Relaxed point defects in Hf6Al2N (Fm-3m)

Each is one defect in a periodic cell, named by the atoms that it adds and removes. Nearby atoms may have rearranged, and its site needn't be the most stable one. Unless it was free, the lattice is the bulk crystal's, which may come from another functional.

Mn in place of one Hf atom (Al12Hf35MnN6, net moment 0.6 μB), relaxed in PBEsol:
54
Lattice="8.6814 4.3407 -4.3407 4.3407 -8.6814 -4.3407 -8.6814 4.3407 -4.3407" pbc="T T T"
Al 2.2 2.155 -10.865
Hf 4.413 0.004 -10.829
Hf -0.136 -2.252 -8.684
Hf 8.683 -2.219 -8.694
Hf 4.353 -2.128 -8.685
N 0.009 -0.044 -8.69
Hf 2.223 -0.012 -8.697
Hf -2.214 0.071 -8.673
Hf 4.357 2.137 -8.677
Hf -0.005 2.194 -8.686
Hf 2.137 4.278 -8.684
Hf 0.072 6.489 -8.686
Hf 6.478 0.003 -8.618
Hf 8.685 -4.353 -6.561
Hf -0.136 -4.344 -6.592
Hf 0.012 4.344 -6.554
Hf 4.36 -4.345 -6.474
Al 2.14 -2.196 -6.54
Al 6.509 -2.165 -6.506
Al -2.193 -2.145 -6.486
Hf -4.358 0.01 -6.549
Hf -0.043 -0.007 -6.483
Hf 4.336 0.005 -6.535
Hf 8.697 -0.004 -6.478
Al -2.2 2.199 -6.486
Al 2.168 2.165 -6.516
Al 6.541 2.184 -6.496
Hf 4.343 4.353 -6.462
Al -2.163 6.5 -6.5
Al 2.148 6.499 -6.499
Hf -4.477 4.343 -6.429
Hf 2.219 -4.386 -4.381
N 0.015 -4.344 -4.378
Hf -0.018 -2.133 -4.35
Hf 2.127 -0.008 -4.412
Hf 4.425 -6.495 -4.338
Hf 4.298 -2.199 -4.333
N -4.326 0.038 -4.338
Hf -2.122 0.04 -4.295
N 4.35 0.008 -4.297
Hf 6.564 0.016 -4.328
Hf 0.02 2.133 -4.336
Hf 4.345 2.22 -4.329
Hf -4.477 2.251 -4.337
N -8.485 4.338 -4.338
Mn -6.439 4.331 -4.331
Hf -2.245 4.338 -4.338
N -0.023 4.343 -4.343
Hf 2.205 4.344 -4.344
Hf 6.534 4.344 -4.344
Al 2.148 -2.196 -2.196
Hf 0.085 -0.003 -2.187
Al -2.158 2.18 -2.18
Al 2.153 2.187 -2.187

Mn in place of one Al atom (Al11Hf36MnN6, net moment 1.3 μB), relaxed in PBEsol:
54
Lattice="8.6814 4.3407 -4.3407 4.3407 -8.6814 -4.3407 -8.6814 4.3407 -4.3407" pbc="T T T"
Al 2.163 2.169 -10.851
Hf 4.354 0.013 -10.82
N -4.338 -4.339 -8.68
Hf -2.138 -4.326 -8.67
Hf 2.128 -4.334 -8.672
Hf 6.552 -4.337 -8.676
Hf 10.808 -4.334 -8.676
Hf -0.008 -2.203 -8.671
Hf 8.676 -2.213 -8.691
Hf 4.348 -2.129 -8.688
Hf -2.204 -0.012 -8.669
N -0.003 -0.003 -8.679
Hf 2.215 -0.001 -8.681
Hf 6.48 0.01 -8.692
Hf 4.354 2.139 -8.694
Hf -0.005 2.213 -8.667
Hf 2.127 4.335 -8.688
Hf 0.006 6.469 -8.673
Hf 8.676 -4.355 -6.554
Hf 4.348 0.007 -6.553
Hf -0.007 4.344 -6.551
Hf -0.01 -4.326 -6.543
Hf 4.346 -4.348 -6.469
Mn -2.169 -2.169 -6.512
Al 2.179 -2.169 -6.513
Al 6.518 -2.172 -6.509
Hf -4.331 -0.012 -6.542
Hf -0.008 -0.011 -6.478
Hf 8.676 0.009 -6.468
Al -2.172 2.175 -6.509
Al 2.169 2.174 -6.514
Al 6.513 2.172 -6.507
Hf -4.35 4.346 -6.469
Hf 4.347 4.333 -6.469
Al -2.172 6.514 -6.514
Al 2.173 6.507 -6.513
Hf -0.01 -2.138 -4.356
Hf -2.138 -0.012 -4.356
Hf 4.351 -6.48 -4.329
N -0.002 -4.338 -4.343
Hf 2.214 -4.339 -4.343
Hf 4.346 -2.213 -4.333
N -4.338 -0.001 -4.343
Hf 2.128 -0.009 -4.348
N 4.341 0 -4.34
Hf 6.552 -0.006 -4.344
Hf -0.009 2.128 -4.346
Hf -4.338 2.215 -4.342
Hf 4.334 2.211 -4.344
N 0.001 4.34 -4.341
Al 2.167 -2.172 -2.167
Hf 0.002 0.001 -2.215
Al -2.174 2.167 -2.168
Al 2.169 2.169 -2.175

Mn in place of one N atom (Al12Hf36MnN5), relaxed in PBEsol:
54
Lattice="8.6814 4.3407 -4.3407 4.3407 -8.6814 -4.3407 -8.6814 4.3407 -4.3407" pbc="T T T"
Al 2.15 2.188 -10.83
Hf 4.337 -0.003 -10.704
Hf 0.026 -2.204 -8.679
Hf 8.657 -2.205 -8.682
Hf 4.338 -2.136 -8.654
Hf -2.204 0.032 -8.679
N 0 -0.001 -8.682
Hf 6.476 -0.001 -8.656
Hf 4.341 2.135 -8.655
Hf 0.002 2.207 -8.677
Hf 2.135 4.315 -8.681
Hf -0.004 6.363 -8.678
Hf 2.204 0.002 -8.649
Hf 0.024 -4.341 -6.546
Hf 4.343 -4.314 -6.477
Hf 8.656 -4.338 -6.545
Al 2.171 -2.169 -6.512
Al 6.511 -2.171 -6.51
Al -2.15 -2.148 -6.494
Hf -4.341 0.026 -6.546
Hf -0.002 0.004 -6.475
Hf 4.343 -0.004 -6.547
Hf 8.682 -0.026 -6.476
Al 6.49 2.148 -6.528
Al -2.17 2.171 -6.512
Al 2.17 2.169 -6.51
Hf -4.315 4.338 -6.477
Hf -0.003 4.314 -6.546
Hf 4.317 4.341 -6.477
Al -2.19 6.489 -6.489
Al 2.186 6.489 -6.489
Hf -0.001 -2.135 -4.367
Hf -2.135 0.001 -4.366
Hf 2.137 -0.002 -4.373
Hf 0.003 2.136 -4.368
Hf 4.345 -6.363 -4.344
N 0 -4.341 -4.341
Hf 2.205 -4.315 -4.341
Hf 4.339 -2.207 -4.345
N -4.341 0 -4.341
N 4.341 0.001 -4.34
Hf 6.545 -0.032 -4.343
Hf -4.317 2.205 -4.34
Hf 4.315 2.204 -4.343
Hf -6.365 4.341 -4.341
Hf -2.206 4.34 -4.34
N 0 4.341 -4.341
Hf 2.206 4.341 -4.341
Hf 6.365 4.341 -4.341
Hf 0.004 0.003 -2.319
Al 2.191 -2.188 -2.192
Al -2.186 2.192 -2.192
Al 2.19 2.192 -2.192
Mn 0 0 0
